Relaxed crystal structures

KPd2Cd2 (I4/mmm), relaxed in r2SCAN:
{"group": "I4/mmm", "cell": {"a": 4.516, "c": 11.435}, "sites": [["K", "2a", 0, 0, 0], ["Cd", "4d", 0, 0.5, 0.25], ["Pd", "4e", 0, 0, 0.3846]]}

MgPd2Cd2 (I4/mmm), relaxed in r2SCAN:
{"group": "I4/mmm", "cell": {"a": 3.2, "c": 16.886}, "sites": [["Mg", "2a", 0, 0, 0], ["Cd", "4e", 0, 0, 0.1891], ["Pd", "4e", 0, 0, 0.4093]]}

SrPd2Cd2 (P4/nmm), relaxed in r2SCAN:
{"group": "P4/nmm", "origin": 2, "cell": {"a": 4.501, "c": 11.328}, "sites": [["Sr", "2c", 0.25, 0.25, 0.7411], ["Cd", "2a", 0.75, 0.25, 0], ["Pd", "2c", 0.25, 0.25, 0.1374], ["Cd", "2c", 0.25, 0.25, 0.3712], ["Pd", "2b", 0.75, 0.25, 0.5]]}

SrPd2Cd2 (Pnma), relaxed in r2SCAN:
{"group": "Pnma", "cell": {"a": 8.416, "b": 4.458, "c": 12.18}, "sites": [["Sr", "4c", 0.2031, 0.25, 0.3332], ["Cd", "4c", 0.1574, 0.25, 0.6378], ["Cd", "4c", 0.0968, 0.25, 0.0482], ["Pd", "4c", 0.4897, 0.25, 0.6688], ["Pd", "4c", 0.4108, 0.25, 0.0138]]}

SrPt2Cd2 (I4/mmm), relaxed in r2SCAN:
{"group": "I4/mmm", "cell": {"a": 4.313, "c": 12.154}, "sites": [["Sr", "2a", 0, 0, 0], ["Cd", "4d", 0, 0.5, 0.25], ["Pt", "4e", 0, 0, 0.3942]]}

SrPt2Cd2 (P4/mmm), relaxed in r2SCAN:
{"group": "P4/mmm", "cell": {"a": 4.354, "c": 5.967}, "sites": [["Sr", "1a", 0, 0, 0], ["Pt", "2h", 0.5, 0.5, 0.2144], ["Cd", "2e", 0, 0.5, 0.5]]}

BaPd2Cd3 (P6/mmm), relaxed in r2SCAN:
{"group": "P6/mmm", "cell": {"a": 10.215, "c": 4.571}, "sites": [["Ba", "1a", 0, 0, 0], ["Ba", "2d", "1/3", "2/3", 0.5], ["Pd", "6l", 0.1822, 0.3644, 0], ["Cd", "3f", 0.5, 0, 0], ["Cd", "6k", 0.2951, 0, 0.5]]}

SrPt2Cd3 (P6/mmm), no spin, relaxed in r2SCAN:
{"group": "P6/mmm", "cell": {"a": 10.071, "c": 4.515}, "sites": [["Sr", "1a", 0, 0, 0], ["Sr", "2d", "1/3", "2/3", 0.5], ["Pt", "6l", 0.1856, 0.3712, 0], ["Cd", "3f", 0.5, 0, 0], ["Cd", "6k", 0.2908, 0, 0.5]]}

BaPd2Cd (R-3m), no spin, relaxed in r2SCAN:
{"group": "R-3m", "cell": {"a": 5.882, "c": 26.778}, "sites": [["Ba", "3a", 0, 0, 0], ["Ba", "6c", 0, 0, 0.1357], ["Cd", "3b", 0, 0, 0.5], ["Cd", "6c", 0, 0, 0.3329], ["Pd", "18h", 0.5005, 0.4995, 0.0822]]}

BaPd2Cd3 (P6/mmm), no spin, relaxed in r2SCAN:
{"group": "P6/mmm", "cell": {"a": 6.09, "c": 4.346}, "sites": [["Ba", "1a", 0, 0, 0], ["Pd", "2c", "1/3", "2/3", 0], ["Cd", "3g", 0.5, 0, 0.5]]}

BaPd2Cd2 (P4/mmm), relaxed in r2SCAN:
{"group": "P4/mmm", "cell": {"a": 4.536, "c": 5.877}, "sites": [["Ba", "1a", 0, 0, 0], ["Pd", "2h", 0.5, 0.5, 0.2324], ["Cd", "2e", 0, 0.5, 0.5]]}

BaPd2Cd2 (P4/nmm), relaxed in r2SCAN:
{"group": "P4/nmm", "origin": 2, "cell": {"a": 4.704, "c": 11.011}, "sites": [["Ba", "2c", 0.25, 0.25, 0.7382], ["Cd", "2a", 0.75, 0.25, 0], ["Pd", "2c", 0.25, 0.25, 0.1303], ["Cd", "2c", 0.25, 0.25, 0.3768], ["Pd", "2b", 0.75, 0.25, 0.5]]}
